Relaxed crystal structures

Mo32Si16S (I-42m), no spin, relaxed in r2SCAN:
{"group": "I-42m", "cell": {"a": 11.925, "c": 10.003}, "sites": [["S", "2a", 0, 0, 0], ["Mo", "8i", 0.0971, 0.0971, 0.8496], ["Mo", "8i", 0.4198, 0.4198, 0.8762], ["Mo", "8i", 0.1713, 0.1713, 0.126], ["Mo", "8i", 0.3239, 0.3239, 0.1142], ["Mo", "16j", 0.5791, 0.0793, 0.8791], ["Mo", "16j", 0.3272, 0.1698, 0.8747], ["Si", "8f", 0.249, 0, 0], ["Si", "8g", 0.2501, 0, 0.5], ["Si", "16j", 0.256, 0.0027, 0.2533]]}

Mo2Si (I4/mcm), relaxed in revTPSS:
{"group": "I4/mcm", "cell": {"a": 5.917, "c": 4.895}, "sites": [["Mo", "8h", 0.1574, 0.6574, 0], ["Si", "4a", 0, 0, 0.25]]}
